Relaxed structures from a DFT study of Mg on Zn's site at the inversion domain boundary of the type IDB* on (10-10) in ZnO (P63mc)

They can include metastable forms and reference structures, such as a clean host or a free molecule. Learned potentials proposed many of the starting structures, and made any amorphous part.

A guest at one site (MgO144Zn143), relaxed in r2SCAN:
288
Lattice="9.7068 0 0 0 10.4233 0 0 0 33.7427" pbc="T T T"
O 0.001 3.21 0.875
O 3.235 3.21 0.875
O 6.471 3.21 0.873
Zn 0 5.189 0.876
Zn 3.235 5.189 0.876
Zn 6.471 5.189 0.875
O 0 8.422 0.875
O 3.235 8.422 0.875
O 6.471 8.422 0.874
Zn 0 10.4 0.877
Zn 3.235 10.4 0.877
Zn 6.471 10.4 0.877
O 1.618 0.604 1.81
O 4.853 0.604 1.81
O 8.089 0.604 1.81
Zn 1.618 2.582 1.81
Zn 4.853 2.582 1.805
Zn 8.089 2.582 1.805
O 1.618 5.816 1.81
O 4.854 5.816 1.808
O 8.089 5.816 1.808
Zn 1.618 7.794 1.807
Zn 4.853 7.795 1.807
Zn 8.089 7.795 1.807
O 1.618 3.208 3.679
O 4.855 3.211 3.673
O 8.088 3.211 3.673
Zn 1.618 5.187 3.679
Zn 4.854 5.19 3.677
Zn 8.088 5.19 3.677
O 1.618 8.423 3.676
O 4.853 8.422 3.676
O 8.089 8.422 3.676
Zn 1.618 10.403 3.68
Zn 4.853 10.401 3.681
Zn 8.09 10.401 3.681
O 0 0.603 4.613
O 3.236 0.603 4.613
O 6.471 0.604 4.61
Zn 3.242 2.581 4.606
Zn 6.471 2.579 4.6
Zn 9.701 2.581 4.606
O 0 5.816 4.609
O 3.236 5.816 4.609
O 6.471 5.815 4.61
Zn 0 7.791 4.601
Zn 3.235 7.791 4.601
Zn 6.471 7.79 4.602
O 0.003 3.211 6.475
O 3.233 3.211 6.475
O 6.471 3.216 6.471
Zn 3.246 5.189 6.483
Zn 6.471 5.197 6.489
Zn 9.697 5.189 6.483
O 0.005 8.423 6.475
O 3.231 8.424 6.475
O 6.471 8.428 6.472
Zn 0.007 10.403 6.493
Zn 3.229 10.404 6.493
Zn 6.471 10.409 6.489
O 1.618 0.62 7.393
O 4.851 0.584 7.4
O 8.091 0.584 7.4
Mg 1.618 2.617 7.394
Zn 4.853 2.616 7.38
Zn 8.089 2.616 7.38
O 1.618 5.769 7.405
O 4.855 5.802 7.4
O 8.088 5.802 7.4
Zn 1.618 7.804 7.383
Zn 4.854 7.831 7.385
Zn 8.089 7.831 7.385
Zn 1.618 0.64 9.367
Zn 4.854 0.63 9.368
Zn 8.089 0.63 9.368
O 1.618 2.672 9.352
O 4.852 2.659 9.352
O 8.091 2.658 9.352
Zn 1.618 5.836 9.377
Zn 4.853 5.841 9.369
Zn 8.089 5.842 9.369
O 1.618 7.863 9.351
O 4.853 7.871 9.353
O 8.09 7.871 9.353
O 0.003 0.032 10.278
O 3.233 0.032 10.278
O 6.471 0.031 10.281
Zn 0.002 3.259 10.272
Zn 3.233 3.259 10.271
Zn 6.471 3.261 10.262
O 3.239 5.242 10.285
O 6.471 5.242 10.281
O 9.704 5.242 10.285
Zn 0.002 8.473 10.262
Zn 3.234 8.473 10.262
Zn 6.471 8.473 10.265
O -0.001 2.641 12.148
O 3.237 2.641 12.148
O 6.471 2.644 12.142
O 0 7.856 12.142
O 3.235 7.856 12.142
O 6.471 7.854 12.143
Zn 0 0.666 12.151
Zn 3.235 0.666 12.151
Zn 6.471 0.669 12.151
Zn -0.001 5.881 12.154
Zn 3.237 5.881 12.154
Zn 6.471 5.879 12.151
O 1.618 0.036 13.078
O 4.854 0.036 13.077
O 8.089 0.036 13.077
Zn 1.618 3.269 13.076
Zn 4.855 3.269 13.075
Zn 8.088 3.269 13.076
O 1.618 5.248 13.079
O 4.854 5.248 13.08
O 8.088 5.248 13.08
Zn 1.618 8.48 13.074
Zn 4.854 8.48 13.074
Zn 8.089 8.48 13.074
Zn 1.618 0.664 14.947
Zn 4.853 0.664 14.946
Zn 8.089 0.664 14.946
O 1.618 2.642 14.946
O 4.854 2.642 14.945
O 8.089 2.642 14.945
Zn 1.618 5.876 14.948
Zn 4.854 5.876 14.948
Zn 8.089 5.876 14.948
O 1.618 7.854 14.944
O 4.853 7.854 14.944
O 8.089 7.854 14.944
O 0 0.036 15.879
O 3.236 0.036 15.879
O 6.471 0.036 15.879
Zn 0 3.269 15.878
Zn 3.236 3.269 15.878
Zn 6.471 3.27 15.879
O 0 5.248 15.88
O 3.236 5.248 15.88
O 6.471 5.248 15.881
Zn 0 8.481 15.877
Zn 3.236 8.481 15.877
Zn 6.471 8.481 15.877
Zn 0 0.664 17.748
Zn 3.236 0.664 17.748
Zn 6.471 0.664 17.748
O 0 2.642 17.746
O 3.236 2.642 17.746
O 6.471 2.642 17.747
Zn 0 5.875 17.749
Zn 3.236 5.875 17.748
Zn 6.471 5.876 17.749
O 0 7.854 17.746
O 3.236 7.854 17.746
O 6.471 7.854 17.746
O 1.618 0.037 18.681
O 4.854 0.037 18.681
O 8.089 0.037 18.681
Zn 1.618 3.27 18.679
Zn 4.853 3.27 18.679
Zn 8.089 3.27 18.679
O 1.618 5.248 18.681
O 4.853 5.248 18.682
O 8.089 5.248 18.682
Zn 1.618 8.482 18.678
Zn 4.854 8.482 18.678
Zn 8.089 8.482 18.678
O 1.618 2.642 20.547
O 4.853 2.642 20.548
O 8.089 2.642 20.548
O 1.618 7.854 20.547
O 4.854 7.854 20.547
O 8.089 7.854 20.547
Zn 1.618 0.663 20.551
Zn 4.854 0.663 20.551
Zn 8.089 0.663 20.551
Zn 1.618 5.875 20.551
Zn 4.853 5.875 20.552
Zn 8.089 5.875 20.552
O 0 0.037 21.482
O 3.236 0.037 21.482
O 6.471 0.037 21.482
Zn 0 3.274 21.474
Zn 3.236 3.274 21.474
Zn 6.471 3.274 21.474
O 0 5.249 21.482
O 3.236 5.249 21.482
O 6.471 5.249 21.482
Zn 0 8.485 21.474
Zn 3.236 8.485 21.474
Zn 6.471 8.485 21.474
O 0 2.636 23.344
O 3.236 2.636 23.344
O 6.471 2.636 23.344
O 0 7.848 23.344
O 3.236 7.848 23.344
O 6.471 7.848 23.344
Zn 0 0.655 23.361
Zn 3.236 0.655 23.361
Zn 6.471 0.655 23.361
Zn 0 5.867 23.361
Zn 3.236 5.867 23.361
Zn 6.471 5.867 23.361
O 1.618 0.053 24.272
O 4.853 0.053 24.272
O 8.089 0.053 24.272
Zn 1.618 3.235 24.257
Zn 4.854 3.235 24.257
Zn 8.089 3.235 24.257
O 1.618 5.264 24.272
O 4.853 5.264 24.272
O 8.089 5.264 24.272
Zn 1.618 8.447 24.256
Zn 4.854 8.447 24.257
Zn 8.089 8.447 24.257
Zn 1.618 0.011 26.24
Zn 4.854 0.011 26.24
Zn 8.089 0.011 26.24
O 1.618 3.194 26.225
O 4.854 3.194 26.225
O 8.089 3.194 26.225
Zn 1.618 5.223 26.24
Zn 4.854 5.223 26.24
Zn 8.089 5.223 26.24
O 1.618 8.406 26.225
O 4.854 8.406 26.225
O 8.089 8.406 26.225
Zn 0 2.591 27.136
Zn 3.236 2.591 27.136
Zn 6.471 2.591 27.136
Zn 0 7.803 27.136
Zn 3.236 7.803 27.136
Zn 6.471 7.803 27.136
O 0 0.61 27.153
O 3.236 0.61 27.153
O 6.471 0.61 27.153
O 0 5.822 27.153
O 3.236 5.822 27.153
O 6.471 5.822 27.153
O 0 3.21 29.015
O 3.236 3.21 29.015
O 6.471 3.209 29.015
Zn 0 5.185 29.023
Zn 3.236 5.185 29.023
Zn 6.471 5.185 29.023
O 0 8.421 29.015
O 3.236 8.421 29.015
O 6.471 8.421 29.015
Zn 0 10.396 29.023
Zn 3.236 10.396 29.023
Zn 6.471 10.396 29.023
O 1.618 0.604 29.95
O 4.853 0.604 29.95
O 8.089 0.604 29.95
Zn 1.618 2.583 29.946
Zn 4.853 2.583 29.946
Zn 8.089 2.583 29.946
O 1.618 5.816 29.95
O 4.853 5.816 29.95
O 8.089 5.816 29.95
Zn 1.618 7.795 29.946
Zn 4.853 7.795 29.946
Zn 8.089 7.795 29.946
O 1.618 3.21 31.815
O 4.853 3.21 31.816
O 8.089 3.21 31.816
Zn 1.618 5.188 31.818
Zn 4.853 5.188 31.818
Zn 8.089 5.188 31.818
O 1.618 8.422 31.816
O 4.853 8.422 31.816
O 8.089 8.422 31.816
Zn 1.618 10.4 31.819
Zn 4.853 10.4 31.819
Zn 8.089 10.4 31.819
Zn 0 2.583 32.749
Zn 3.235 2.583 32.749
Zn 6.471 2.583 32.748
Zn 0 7.795 32.749
Zn 3.236 7.795 32.749
Zn 6.471 7.795 32.749
O 0 0.604 32.751
O 3.236 0.604 32.751
O 6.471 0.604 32.751
O 0 5.816 32.751
O 3.236 5.816 32.751
O 6.471 5.816 32.75

A guest at one site (MgO144Zn143), relaxed in r2SCAN:
288
Lattice="9.7068 0 0 0 10.4233 0 0 0 33.7427" pbc="T T T"
O 0 3.21 0.873
O 3.236 3.21 0.873
O 6.47 3.21 0.873
Zn 0 5.189 0.876
Zn 3.236 5.189 0.876
Zn 6.471 5.189 0.876
O 0 8.421 0.875
O 3.235 8.421 0.875
O 6.472 8.421 0.875
Zn 0 10.4 0.874
Zn 3.237 10.4 0.877
Zn 6.47 10.4 0.877
O 1.618 0.604 1.807
O 4.853 0.603 1.812
O 8.089 0.604 1.808
Zn 1.619 2.582 1.804
Zn 4.853 2.582 1.807
Zn 8.088 2.582 1.804
O 1.618 5.815 1.81
O 4.853 5.815 1.81
O 8.089 5.815 1.81
Zn 1.617 7.794 1.808
Zn 4.853 7.794 1.808
Zn 8.089 7.794 1.808
O 1.619 3.209 3.674
O 4.853 3.21 3.676
O 8.088 3.209 3.674
Zn 1.618 5.188 3.68
Zn 4.853 5.189 3.68
Zn 8.088 5.188 3.68
O 1.616 8.421 3.677
O 4.853 8.422 3.676
O 8.091 8.421 3.677
Zn 1.614 10.403 3.676
Zn 4.853 10.401 3.683
Zn 8.093 10.403 3.676
O 0 0.598 4.619
O 3.233 0.601 4.613
O 6.473 0.601 4.613
Zn 0 2.572 4.592
Zn 3.236 2.576 4.602
Zn 6.471 2.576 4.602
O 0 5.811 4.613
O 3.235 5.816 4.61
O 6.471 5.816 4.61
Zn 0 7.785 4.609
Zn 3.235 7.792 4.603
Zn 6.471 7.792 4.603
O 0 3.2 6.471
O 3.237 3.216 6.471
O 6.469 3.216 6.471
Zn 0 5.182 6.489
Zn 3.236 5.197 6.488
Zn 6.47 5.197 6.488
O 0 8.443 6.473
O 3.233 8.427 6.474
O 6.473 8.427 6.474
Mg 0 10.41 6.488
Zn 3.234 10.411 6.497
Zn 6.473 10.411 6.497
O 1.611 0.586 7.399
O 4.853 0.588 7.403
O 8.095 0.586 7.399
Zn 1.624 2.614 7.388
Zn 4.853 2.618 7.387
Zn 8.082 2.614 7.388
O 1.615 5.794 7.399
O 4.853 5.8 7.4
O 8.091 5.794 7.399
Zn 1.612 7.82 7.38
Zn 4.853 7.83 7.384
Zn 8.094 7.82 7.38
Zn 1.622 0.63 9.365
Zn 4.853 0.629 9.371
Zn 8.085 0.63 9.365
O 1.619 2.661 9.356
O 4.853 2.658 9.355
O 8.088 2.661 9.355
Zn 1.618 5.839 9.369
Zn 4.853 5.842 9.369
Zn 8.089 5.839 9.369
O 1.617 7.868 9.351
O 4.853 7.871 9.353
O 8.09 7.868 9.351
O 0 0.031 10.277
O 3.236 0.029 10.282
O 6.471 0.029 10.282
Zn 0 3.261 10.265
Zn 3.236 3.262 10.267
Zn 6.47 3.262 10.267
O 0 5.242 10.282
O 3.236 5.243 10.281
O 6.471 5.243 10.281
Zn 0 8.473 10.264
Zn 3.234 8.472 10.263
Zn 6.473 8.472 10.263
Zn 0 0.667 12.148
O 0 2.642 12.144
O 3.236 2.643 12.145
O 6.471 2.643 12.145
O 0 7.855 12.142
O 3.235 7.855 12.142
O 6.472 7.855 12.142
Zn 3.235 0.668 12.152
Zn 6.472 0.668 12.152
Zn 0 5.88 12.152
Zn 3.236 5.88 12.152
Zn 6.471 5.88 12.152
O 1.617 0.037 13.078
O 4.853 0.036 13.078
O 8.09 0.037 13.078
Zn 1.617 3.269 13.074
Zn 4.853 3.269 13.075
Zn 8.089 3.269 13.074
O 1.618 5.248 13.078
O 4.853 5.248 13.078
O 8.089 5.248 13.078
Zn 1.618 8.481 13.074
Zn 4.853 8.481 13.073
Zn 8.089 8.481 13.074
Zn 1.617 0.665 14.946
Zn 4.853 0.665 14.947
Zn 8.089 0.665 14.946
O 1.618 2.643 14.944
O 4.853 2.643 14.945
O 8.089 2.643 14.944
Zn 1.618 5.876 14.947
Zn 4.853 5.877 14.947
Zn 8.089 5.876 14.947
O 1.618 7.855 14.943
O 4.853 7.855 14.943
O 8.089 7.855 14.943
O 0 0.037 15.879
O 3.235 0.037 15.879
O 6.472 0.037 15.879
Zn 0 3.27 15.877
Zn 3.235 3.27 15.878
Zn 6.471 3.27 15.878
O 0 5.249 15.879
O 3.236 5.249 15.879
O 6.471 5.249 15.879
Zn 0 8.482 15.877
Zn 3.236 8.482 15.877
Zn 6.471 8.482 15.877
Zn 0 0.664 17.748
Zn 3.236 0.664 17.747
Zn 6.471 0.664 17.747
O 0 2.643 17.746
O 3.236 2.643 17.746
O 6.471 2.643 17.746
Zn 0 5.876 17.748
Zn 3.236 5.876 17.748
Zn 6.471 5.876 17.748
O 0 7.854 17.745
O 3.236 7.855 17.745
O 6.471 7.855 17.745
O 1.618 0.037 18.681
O 4.853 0.037 18.681
O 8.089 0.037 18.681
Zn 1.618 3.271 18.678
Zn 4.853 3.271 18.678
Zn 8.089 3.271 18.678
O 1.618 5.249 18.681
O 4.853 5.249 18.681
O 8.089 5.249 18.681
Zn 1.618 8.482 18.678
Zn 4.853 8.482 18.678
Zn 8.089 8.482 18.678
O 1.618 2.643 20.547
O 4.854 2.643 20.547
O 8.089 2.643 20.547
O 1.618 7.854 20.547
O 4.854 7.854 20.547
O 8.089 7.854 20.547
Zn 1.618 0.664 20.551
Zn 4.853 0.664 20.55
Zn 8.089 0.664 20.551
Zn 1.618 5.875 20.551
Zn 4.853 5.875 20.551
Zn 8.089 5.875 20.551
O 0 0.038 21.482
O 3.236 0.038 21.482
O 6.471 0.038 21.482
Zn 0 3.274 21.473
Zn 3.236 3.274 21.473
Zn 6.471 3.274 21.473
O 0 5.249 21.482
O 3.236 5.249 21.482
O 6.471 5.249 21.482
Zn 0 8.486 21.473
Zn 3.236 8.486 21.473
Zn 6.471 8.486 21.473
O 0 2.637 23.344
O 3.236 2.637 23.344
O 6.471 2.637 23.344
O 0 7.848 23.344
O 3.236 7.848 23.344
O 6.471 7.848 23.344
Zn 0 0.656 23.36
Zn 3.236 0.656 23.36
Zn 6.471 0.656 23.36
Zn 0 5.868 23.36
Zn 3.236 5.868 23.36
Zn 6.471 5.868 23.36
O 1.618 0.053 24.271
O 4.853 0.053 24.271
O 8.089 0.053 24.271
Zn 1.618 3.236 24.256
Zn 4.853 3.236 24.256
Zn 8.089 3.236 24.256
O 1.618 5.265 24.271
O 4.853 5.265 24.271
O 8.089 5.265 24.271
Zn 1.618 8.447 24.256
Zn 4.853 8.447 24.256
Zn 8.089 8.447 24.256
Zn 1.618 0.012 26.24
Zn 4.854 0.012 26.24
Zn 8.089 0.012 26.24
O 1.618 3.194 26.225
O 4.853 3.194 26.225
O 8.089 3.194 26.225
Zn 1.618 5.223 26.24
Zn 4.853 5.223 26.24
Zn 8.089 5.223 26.24
O 1.618 8.406 26.225
O 4.853 8.406 26.225
O 8.089 8.406 26.225
Zn 0 2.591 27.136
Zn 3.236 2.591 27.136
Zn 6.471 2.591 27.136
Zn 0 7.803 27.136
Zn 3.236 7.803 27.136
Zn 6.471 7.803 27.136
O 0 0.61 27.152
O 3.236 0.61 27.152
O 6.471 0.61 27.152
O 0 5.822 27.152
O 3.236 5.822 27.152
O 6.471 5.822 27.152
O 0 3.209 29.014
O 3.236 3.21 29.014
O 6.471 3.21 29.014
Zn 0 5.185 29.023
Zn 3.236 5.185 29.023
Zn 6.471 5.185 29.023
O 0 8.421 29.015
O 3.236 8.421 29.015
O 6.471 8.421 29.015
Zn 0 10.396 29.023
Zn 3.236 10.396 29.023
Zn 6.471 10.396 29.023
O 1.618 0.604 29.949
O 4.853 0.604 29.949
O 8.089 0.604 29.949
Zn 1.618 2.583 29.945
Zn 4.853 2.583 29.945
Zn 8.089 2.583 29.945
O 1.618 5.816 29.949
O 4.853 5.816 29.949
O 8.089 5.816 29.949
Zn 1.618 7.795 29.946
Zn 4.853 7.795 29.946
Zn 8.089 7.795 29.946
O 1.618 3.21 31.815
O 4.853 3.21 31.815
O 8.089 3.21 31.815
Zn 1.618 5.188 31.818
Zn 4.853 5.188 31.818
Zn 8.089 5.188 31.818
O 1.618 8.421 31.816
O 4.853 8.421 31.816
O 8.089 8.421 31.816
Zn 1.618 10.399 31.818
Zn 4.853 10.399 31.818
Zn 8.089 10.399 31.818
O 0 0.604 32.75
Zn 0 2.583 32.748
Zn 3.236 2.582 32.748
Zn 6.471 2.582 32.748
Zn 0 7.794 32.749
Zn 3.236 7.794 32.749
Zn 6.471 7.794 32.749
O 3.236 0.604 32.751
O 6.471 0.604 32.751
O 0 5.816 32.751
O 3.236 5.816 32.751
O 6.471 5.816 32.751

A guest at one site (MgO144Zn143), relaxed in r2SCAN:
288
Lattice="9.7068 0 0 0 10.4233 0 0 0 33.7427" pbc="T T T"
O -0.001 3.209 0.877
O 3.236 3.212 0.872
O 6.47 3.212 0.872
Zn -0.001 5.188 0.876
Zn 3.236 5.19 0.874
Zn 6.47 5.19 0.874
O -0.001 8.423 0.874
O 3.235 8.422 0.874
O 6.471 8.422 0.874
Zn -0.001 10.403 0.877
Zn 3.234 10.401 0.878
Zn 6.472 10.401 0.878
O 1.617 0.604 1.812
O 4.853 0.605 1.809
O 8.088 0.604 1.812
Zn 1.623 2.585 1.809
Zn 4.853 2.583 1.804
Zn 8.083 2.585 1.809
O 1.618 5.816 1.807
O 4.853 5.817 1.808
O 8.088 5.816 1.807
Zn 1.617 7.795 1.806
Zn 4.853 7.795 1.806
Zn 8.089 7.795 1.806
O 1.612 3.206 3.678
O 4.853 3.212 3.673
O 8.094 3.206 3.678
Zn 1.625 5.184 3.674
Zn 4.853 5.191 3.678
Zn 8.081 5.184 3.674
O 1.615 8.418 3.677
O 4.853 8.422 3.675
O 8.091 8.418 3.677
Zn 1.61 10.397 3.683
Zn 4.853 10.402 3.68
Zn 8.096 10.397 3.684
O 0 0.622 4.61
O 3.234 0.603 4.609
O 6.472 0.603 4.609
Mg 0 2.59 4.605
Zn 3.235 2.581 4.596
Zn 6.471 2.581 4.596
O 0 5.798 4.61
O 3.236 5.816 4.611
O 6.47 5.816 4.611
Zn 0 7.775 4.602
Zn 3.235 7.791 4.602
Zn 6.471 7.792 4.602
O 0 3.211 6.468
O 3.234 3.214 6.471
O 6.473 3.214 6.471
Zn 0 5.192 6.498
Zn 3.236 5.195 6.488
Zn 6.471 5.196 6.489
O 0 8.424 6.469
O 3.235 8.429 6.472
O 6.471 8.429 6.473
Zn 0 10.404 6.48
Zn 3.235 10.411 6.488
Zn 6.472 10.411 6.488
O 1.615 0.588 7.399
O 4.853 0.588 7.399
O 8.091 0.588 7.399
Zn 1.614 2.62 7.391
Zn 4.853 2.617 7.382
Zn 8.093 2.621 7.391
O 1.619 5.8 7.402
O 4.853 5.8 7.399
O 8.088 5.8 7.402
Zn 1.618 7.829 7.385
Zn 4.853 7.829 7.384
Zn 8.089 7.829 7.385
Zn 1.617 0.627 9.367
Zn 4.853 0.63 9.368
Zn 8.089 0.627 9.367
O 1.618 2.657 9.356
O 4.854 2.659 9.352
O 8.089 2.657 9.356
Zn 1.618 5.842 9.37
Zn 4.853 5.841 9.368
Zn 8.088 5.842 9.37
O 1.618 7.871 9.353
O 4.853 7.87 9.353
O 8.089 7.871 9.353
O 0 0.03 10.281
O 3.236 0.03 10.28
O 6.471 0.03 10.28
Zn 0 3.261 10.267
Zn 3.237 3.261 10.265
Zn 6.47 3.261 10.265
O 0 5.242 10.281
O 3.236 5.242 10.281
O 6.471 5.242 10.281
Zn 0 8.473 10.265
Zn 3.236 8.473 10.265
Zn 6.471 8.473 10.265
O 0 2.642 12.145
O 3.236 2.642 12.143
O 6.471 2.642 12.143
O 0 7.854 12.143
O 3.236 7.854 12.143
O 6.471 7.854 12.143
Zn 0 0.667 12.152
Zn 3.236 0.667 12.151
Zn 6.471 0.667 12.151
Zn 0 5.879 12.152
Zn 3.236 5.879 12.152
Zn 6.471 5.879 12.152
O 1.618 0.036 13.078
O 4.853 0.036 13.078
O 8.089 0.036 13.078
Zn 1.618 3.268 13.075
Zn 4.853 3.268 13.075
Zn 8.089 3.268 13.075
O 1.618 5.247 13.078
O 4.853 5.247 13.078
O 8.089 5.247 13.078
Zn 1.618 8.48 13.074
Zn 4.853 8.48 13.074
Zn 8.089 8.48 13.074
Zn 1.618 0.664 14.947
Zn 4.853 0.664 14.947
Zn 8.089 0.664 14.947
O 1.618 2.642 14.944
O 4.853 2.642 14.944
O 8.089 2.642 14.944
Zn 1.618 5.875 14.947
Zn 4.853 5.875 14.947
Zn 8.089 5.875 14.947
O 1.618 7.854 14.944
O 4.853 7.854 14.944
O 8.089 7.854 14.944
O 0 0.036 15.879
O 3.235 0.036 15.879
O 6.471 0.036 15.879
Zn 0 3.269 15.877
Zn 3.235 3.269 15.878
Zn 6.471 3.269 15.878
O 0 5.247 15.879
O 3.235 5.247 15.879
O 6.471 5.248 15.879
Zn 0 8.481 15.877
Zn 3.235 8.481 15.877
Zn 6.471 8.481 15.877
Zn 0 0.663 17.748
Zn 3.235 0.663 17.748
Zn 6.471 0.663 17.748
O 0 2.642 17.746
O 3.235 2.642 17.746
O 6.471 2.642 17.746
Zn 0 5.875 17.748
Zn 3.235 5.875 17.748
Zn 6.471 5.875 17.748
O 0 7.853 17.746
O 3.235 7.853 17.746
O 6.471 7.853 17.746
O 1.617 0.036 18.681
O 4.853 0.036 18.681
O 8.089 0.036 18.681
Zn 1.617 3.27 18.678
Zn 4.853 3.27 18.678
Zn 8.089 3.27 18.678
O 1.617 5.248 18.681
O 4.853 5.248 18.681
O 8.089 5.248 18.681
Zn 1.617 8.481 18.678
Zn 4.853 8.481 18.678
Zn 8.089 8.481 18.678
O 1.617 2.642 20.547
O 4.853 2.642 20.547
O 8.088 2.642 20.547
O 1.617 7.854 20.547
O 4.853 7.854 20.547
O 8.088 7.854 20.547
Zn 1.617 0.663 20.551
Zn 4.853 0.663 20.551
Zn 8.088 0.663 20.551
Zn 1.617 5.875 20.551
Zn 4.853 5.875 20.551
Zn 8.088 5.875 20.551
O -0.001 0.037 21.482
O 3.235 0.037 21.482
O 6.471 0.037 21.482
Zn -0.001 3.274 21.473
Zn 3.235 3.274 21.473
Zn 6.471 3.274 21.473
O -0.001 5.249 21.482
O 3.235 5.249 21.482
O 6.471 5.249 21.482
Zn -0.001 8.485 21.473
Zn 3.235 8.485 21.473
Zn 6.471 8.485 21.473
O -0.001 2.637 23.344
O 3.235 2.637 23.344
O 6.47 2.637 23.344
O -0.001 7.848 23.344
O 3.235 7.848 23.344
O 6.47 7.848 23.344
Zn -0.001 0.656 23.36
Zn 3.235 0.656 23.36
Zn 6.47 0.656 23.36
Zn -0.001 5.867 23.36
Zn 3.235 5.867 23.36
Zn 6.47 5.867 23.36
O 1.617 0.053 24.271
O 4.853 0.053 24.271
O 8.088 0.053 24.271
Zn 1.617 3.236 24.256
Zn 4.853 3.236 24.256
Zn 8.088 3.236 24.256
O 1.617 5.265 24.271
O 4.853 5.265 24.271
O 8.088 5.265 24.271
Zn 1.617 8.447 24.256
Zn 4.853 8.447 24.256
Zn 8.088 8.447 24.256
Zn 1.617 0.012 26.24
Zn 4.853 0.012 26.24
Zn 8.088 0.012 26.24
O 1.617 3.195 26.225
O 4.853 3.195 26.225
O 8.088 3.195 26.224
Zn 1.617 5.224 26.239
Zn 4.853 5.224 26.24
Zn 8.088 5.224 26.239
O 1.617 8.406 26.225
O 4.853 8.406 26.225
O 8.088 8.406 26.225
Zn -0.001 2.592 27.136
Zn 3.235 2.592 27.136
Zn 6.47 2.592 27.136
Zn -0.001 7.804 27.136
Zn 3.235 7.804 27.136
Zn 6.47 7.804 27.136
O -0.001 0.611 27.152
O 3.235 0.611 27.152
O 6.47 0.611 27.152
O -0.001 5.823 27.152
O 3.235 5.823 27.152
O 6.47 5.823 27.152
O -0.001 3.21 29.014
O 3.234 3.21 29.014
O 6.471 3.21 29.014
Zn -0.001 5.185 29.022
Zn 3.234 5.185 29.022
Zn 6.471 5.185 29.022
O -0.001 8.422 29.014
O 3.235 8.422 29.014
O 6.47 8.422 29.014
Zn -0.001 10.397 29.023
Zn 3.235 10.397 29.023
Zn 6.47 10.397 29.023
O 1.617 0.605 29.95
O 4.853 0.605 29.95
O 8.088 0.605 29.95
Zn 1.617 2.584 29.945
Zn 4.853 2.584 29.944
Zn 8.088 2.584 29.945
O 1.617 5.817 29.949
O 4.853 5.817 29.948
O 8.088 5.817 29.949
Zn 1.617 7.796 29.945
Zn 4.853 7.796 29.945
Zn 8.088 7.796 29.945
O 1.616 3.211 31.815
O 4.853 3.211 31.814
O 8.089 3.211 31.815
Zn 1.617 5.189 31.818
Zn 4.853 5.189 31.816
Zn 8.089 5.189 31.817
O 1.617 8.422 31.815
O 4.853 8.423 31.815
O 8.088 8.422 31.815
Zn 1.617 10.401 31.818
Zn 4.853 10.401 31.819
Zn 8.088 10.401 31.818
Zn 3.235 2.583 32.747
Zn 6.471 2.583 32.747
O 3.235 5.817 32.749
O 6.47 5.817 32.749
Zn -0.001 7.795 32.749
Zn 3.235 7.796 32.748
Zn 6.47 7.796 32.748
O -0.001 0.605 32.751
O 3.235 0.605 32.751
O 6.471 0.605 32.751
Zn -0.001 2.584 32.751
O -0.001 5.817 32.751
